Relaxed point defects in Cu2GeS3 (Cc)

Each is one defect in a periodic cell, named by the atoms that it adds and removes. Nearby atoms may have rearranged, and its site needn't be the most stable one. Unless it was free, the lattice is the bulk crystal's, which may come from another functional.

One interstitial C atom (CCu16Ge8S24, charge +2), loosely relaxed in r2SCAN:
49
Lattice="-5.3153 -5.6061 6.089 5.3153 -5.6061 -6.089 7.5296 -5.6061 6.0921" pbc="T T T"
Cu 4.303 -6.575 -3.011
Cu 7.45 -8.334 -2.923
S 3.203 -8.447 -2.289
S 3.236 -4.692 -2.305
S 6.441 -6.51 -2.024
Cu 2.926 -4.613 -0.068
Cu 6.397 -10.244 0.024
Cu 3.181 -8.434 -0.032
Cu 0.087 -2.75 -0.029
Ge 0.105 -6.601 0.103
Ge 6.177 -6.458 0.364
Cu 0.022 -10.277 0.59
S 5.049 -4.501 0.711
S 8.549 -10.216 0.807
S 5.304 -8.42 0.811
S 2.195 -6.572 0.764
S 2.208 -10.257 0.904
S 2.137 -2.722 0.884
Cu -1.005 -8.455 3.023
Cu 2.134 -6.529 3.046
Ge 5.219 -4.588 3
Cu 5.381 -12.163 3.07
Ge 8.653 -10.314 3.147
Cu 5.325 -8.405 3.073
Ge -0.944 -4.622 3.174
Ge 2.234 -10.226 3.27
S 7.546 -12.239 3.833
S 4.388 -10.304 3.842
S 7.499 -8.538 3.825
S 1.114 -8.401 3.815
S 4.302 -6.53 3.815
S 1.163 -4.654 3.847
S 4.33 -13.989 3.871
S -1.996 -6.591 3.934
Cu 4.594 -9.957 6.035
Cu 4.287 -13.964 6.14
Cu 1.053 -8.401 6.068
Ge 4.396 -6.481 6.161
Ge -2.015 -6.583 6.296
S 3.266 -8.297 6.734
S 6.477 -13.995 6.831
S 6.516 -6.568 6.838
S 3.866 -11.906 6.947
S 6.67 -10.221 6.916
S 0.112 -6.518 6.894
C 2.357 -11.595 7.675
Cu 3.341 -8.416 8.979
Cu 3.508 -12.546 9.122
S 2.244 -10.469 9.058

One interstitial C atom (CCu16Ge8S24, charge +4), loosely relaxed in r2SCAN:
49
Lattice="-5.3153 -5.6061 6.089 5.3153 -5.6061 -6.089 7.5296 -5.6061 6.0921" pbc="T T T"
Cu 7.555 -8.353 -3.101
Cu 4.245 -6.572 -3.014
S 3.24 -8.424 -2.278
S 3.312 -4.64 -2.303
S 6.423 -6.586 -2.138
Cu 6.481 -10.248 -0.044
Cu 3.198 -8.56 0.018
Cu 3.241 -4.62 -0.027
Cu 0.13 -2.768 -0.022
Ge 0.133 -6.546 0.063
Ge 6.471 -6.654 0.195
C 2.865 -10.418 0.285
S 2.279 -6.536 0.716
S 2.277 -2.712 0.719
S 8.631 -10.258 0.784
S 5.385 -8.491 0.844
S 5.394 -4.692 0.822
S 1.592 -9.975 1.181
Cu 5.404 -12.168 2.998
Cu -0.91 -8.446 2.982
Cu 2.199 -6.501 3.009
Cu 8.643 -13.994 3.057
Ge 8.712 -10.198 3.134
Cu 5.45 -8.405 3.104
Ge -0.929 -4.637 3.124
Ge 5.465 -4.622 3.16
Ge 2.209 -10.193 3.603
S -2.021 -6.593 3.71
S 4.357 -13.995 3.784
S 7.581 -12.114 3.817
S 4.406 -10.294 3.802
S 7.593 -8.381 3.813
S 1.204 -4.616 3.766
S 1.141 -8.279 3.913
S 4.353 -6.545 3.86
Cu 7.218 -15.858 6.019
Cu 4.327 -13.994 6.037
Ge -1.807 -6.613 6.02
Cu 4.358 -10.319 6.087
Cu 1.231 -8.479 6.16
Ge 4.4 -6.599 6.207
S 6.456 -13.911 6.823
S 0.258 -6.571 6.828
S 3.312 -12.167 6.856
S 6.548 -10.234 6.863
S 3.37 -8.45 6.885
S 6.53 -6.587 6.889
Cu 3.3 -12.15 9.122
S 2.286 -10.268 9.88

One interstitial C atom (CCu16Ge8S24), loosely relaxed in r2SCAN:
49
Lattice="-5.3153 -5.6061 6.089 5.3153 -5.6061 -6.089 7.5296 -5.6061 6.0921" pbc="T T T"
Cu 4.347 -6.533 -3.171
Cu 7.41 -8.275 -3.106
S 3.219 -4.717 -2.43
S 3.343 -8.384 -2.277
S 6.416 -6.473 -2.237
Cu 2.978 -4.672 -0.192
Cu 0.112 -10.324 -0.058
Cu 6.4 -10.144 -0.002
Cu 9.648 -8.52 -0.021
Cu 3.345 -8.359 0.024
Cu 0.019 -2.85 0
Ge 0.057 -6.626 0.077
S 5.103 -4.586 0.596
S 2.166 -6.56 0.723
S 2.186 -2.762 0.714
S 8.551 -10.309 0.756
S 2.261 -10.244 0.755
S 5.481 -8.241 0.83
Ge 6.637 -6.314 1.128
Cu -0.944 -8.527 2.925
Ge 4.982 -4.547 2.915
Cu 5.365 -12.13 3.024
Cu 2.024 -6.546 3.011
Cu 8.773 -13.973 3.06
Ge 8.623 -10.271 3.09
Cu 5.35 -8.4 3.091
Ge -0.907 -4.62 3.144
Ge 2.203 -10.316 3.16
S 4.237 -13.929 3.818
S 7.52 -12.202 3.814
S 4.342 -10.281 3.814
S 1.135 -8.46 3.79
S 7.563 -8.466 3.807
S 4.152 -6.589 3.832
S 1.192 -4.591 3.789
S -1.82 -6.632 3.866
Cu 4.329 -10.254 6.1
Cu 1.11 -8.426 6.089
Ge 4.347 -6.612 6.14
Ge -1.959 -6.58 6.207
S 6.518 -14.088 6.745
S 6.514 -6.551 6.712
S 0.157 -6.492 6.845
S 3.493 -12.207 6.852
S 6.497 -10.297 6.881
S 3.269 -8.433 6.871
C 1.446 -10.827 8.916
Cu 3.681 -12.477 9.115
S 2.748 -10.47 9.849

One interstitial C atom (CCu16Ge8S24, charge -2), loosely relaxed in r2SCAN:
49
Lattice="-5.3153 -5.6061 6.089 5.3153 -5.6061 -6.089 7.5296 -5.6061 6.0921" pbc="T T T"
Cu 7.608 -8.274 -2.966
Cu 4.364 -6.48 -2.915
S 3.231 -8.368 -2.283
S 3.218 -4.598 -2.317
S 6.557 -6.465 -2.083
Cu 9.807 -8.663 -0.13
Cu 6.474 -10.111 0.02
Cu 3.256 -8.354 -0.007
Cu 2.825 -4.506 -0.01
Ge 0.052 -6.593 0.08
Cu 0.083 -10.329 0.255
Ge 6.739 -6.508 0.373
S 2.172 -6.483 0.676
S 5.432 -11.95 0.812
S 8.608 -10.345 0.795
S 5.416 -8.248 0.778
S 2.083 -2.598 0.846
S 2.257 -10.197 0.913
Cu 2.347 -6.297 2.939
Cu 5.415 -12.106 3.106
Ge 8.651 -10.207 3.071
Cu -0.957 -8.374 3.067
Cu 5.431 -8.375 3.064
Ge 5.736 -4.718 3.153
Ge -0.926 -4.556 3.176
Ge 2.318 -10.157 3.263
S 1.28 -8.215 3.571
S 4.518 -14.108 3.716
S 7.599 -12.185 3.806
S 7.57 -8.424 3.839
S 4.447 -6.461 3.809
S 1.209 -4.552 3.804
S 4.432 -10.223 3.936
S -1.983 -6.514 3.898
Cu 1.031 -7.992 5.741
Cu 7.464 -8.366 6.114
S -0.275 -9.871 6.178
Cu 4.252 -10.331 6.269
Ge 4.292 -6.964 6.342
Ge -1.988 -6.504 6.261
S 6.558 -14.026 6.874
S 3.567 -12.439 6.899
S 6.466 -10.234 6.922
S 6.471 -6.542 6.969
S 2.457 -9.199 7.104
C 0.985 -10.394 7.326
Cu 3.28 -8.547 9.133
Cu 3.408 -12.206 9.186
S 2.443 -10.406 10.196

One interstitial C atom (CCu16Ge8S24, charge -1, atomic moments summing to 0.6 μB), loosely relaxed in r2SCAN:
49
Lattice="-5.3153 -5.6061 6.089 5.3153 -5.6061 -6.089 7.5296 -5.6061 6.0921" pbc="T T T"
Cu 4.359 -6.517 -3.171
Cu 7.412 -8.269 -3.102
S 3.202 -4.72 -2.427
S 3.366 -8.364 -2.27
S 6.43 -6.459 -2.236
Cu 2.954 -4.685 -0.19
Cu 0.111 -10.355 -0.054
Cu 6.393 -10.136 -0.002
Cu 9.651 -8.53 -0.027
Cu 3.348 -8.364 0.035
Cu 0.011 -2.847 -0.006
Ge 0.043 -6.638 0.074
S 5.079 -4.606 0.569
S 2.151 -6.57 0.728
S 2.181 -2.758 0.712
S 8.545 -10.309 0.762
S 2.261 -10.245 0.769
S 5.488 -8.226 0.831
Ge 6.654 -6.293 1.142
Cu -0.964 -8.54 2.914
Ge 5.017 -4.549 2.895
Cu 5.366 -12.133 3.024
Cu 2.005 -6.553 3.014
Cu 8.774 -13.992 3.073
Ge 8.603 -10.27 3.098
Cu 5.354 -8.373 3.098
Ge 2.222 -10.314 3.16
Ge -0.908 -4.597 3.159
S 4.243 -13.942 3.81
S 7.528 -12.22 3.809
S 4.362 -10.269 3.816
S 1.124 -8.476 3.779
S 7.574 -8.44 3.8
S 4.131 -6.579 3.835
S 1.198 -4.588 3.787
S -1.8 -6.629 3.864
Cu 4.334 -10.248 6.109
Cu 1.089 -8.437 6.078
Ge 4.328 -6.623 6.137
Ge -1.963 -6.576 6.202
S 6.525 -14.112 6.737
S 6.482 -6.565 6.726
S 3.504 -12.214 6.841
S 0.156 -6.494 6.842
S 6.501 -10.294 6.889
S 3.253 -8.431 6.877
C 1.464 -10.809 8.885
Cu 3.707 -12.459 9.113
S 2.771 -10.467 9.874

One interstitial C atom (CCu16Ge8S24, charge +1, atomic moments summing to 0.7 μB), loosely relaxed in r2SCAN:
49
Lattice="-5.3153 -5.6061 6.089 5.3153 -5.6061 -6.089 7.5296 -5.6061 6.0921" pbc="T T T"
Cu 4.306 -6.567 -3.025
Cu 7.465 -8.311 -2.929
S 3.204 -8.441 -2.312
S 3.225 -4.686 -2.316
S 6.435 -6.493 -2.058
Cu 3.19 -8.427 -0.053
Cu 2.902 -4.598 -0.077
Cu 6.398 -10.235 0.016
Cu 0.082 -2.749 -0.029
Cu 9.599 -8.384 0.075
Ge 0.104 -6.611 0.108
Ge 6.212 -6.413 0.369
Cu 0.043 -10.289 0.55
S 5.026 -4.477 0.717
S 8.549 -10.232 0.806
S 5.317 -8.389 0.769
S 2.201 -6.568 0.753
S 2.223 -10.25 0.89
S 2.141 -2.693 0.875
Cu -1.02 -8.435 3.021
Cu 5.302 -8.374 3.035
Cu 2.131 -6.525 3.038
Ge 5.239 -4.561 3.001
Cu 5.382 -12.153 3.089
Ge 8.636 -10.326 3.146
Ge -0.942 -4.623 3.172
Ge 2.239 -10.221 3.257
S 7.549 -12.259 3.84
S 4.382 -10.271 3.83
S 7.462 -8.573 3.833
S 1.11 -8.399 3.809
S 4.298 -6.509 3.808
S 1.17 -4.64 3.834
S 4.331 -13.977 3.893
S -2.006 -6.573 3.952
Cu 4.592 -10.015 6.057
Cu 1.078 -8.41 6.071
Ge 4.381 -6.501 6.155
Ge -1.983 -6.569 6.292
S 3.288 -8.327 6.739
S 6.495 -14.015 6.821
S 6.51 -6.563 6.828
S 6.677 -10.225 6.915
S 0.138 -6.52 6.905
S 3.88 -11.944 7.005
C 2.331 -11.633 7.711
Cu 3.32 -8.448 8.991
S 2.226 -10.483 9.099
Cu 3.486 -12.593 9.195
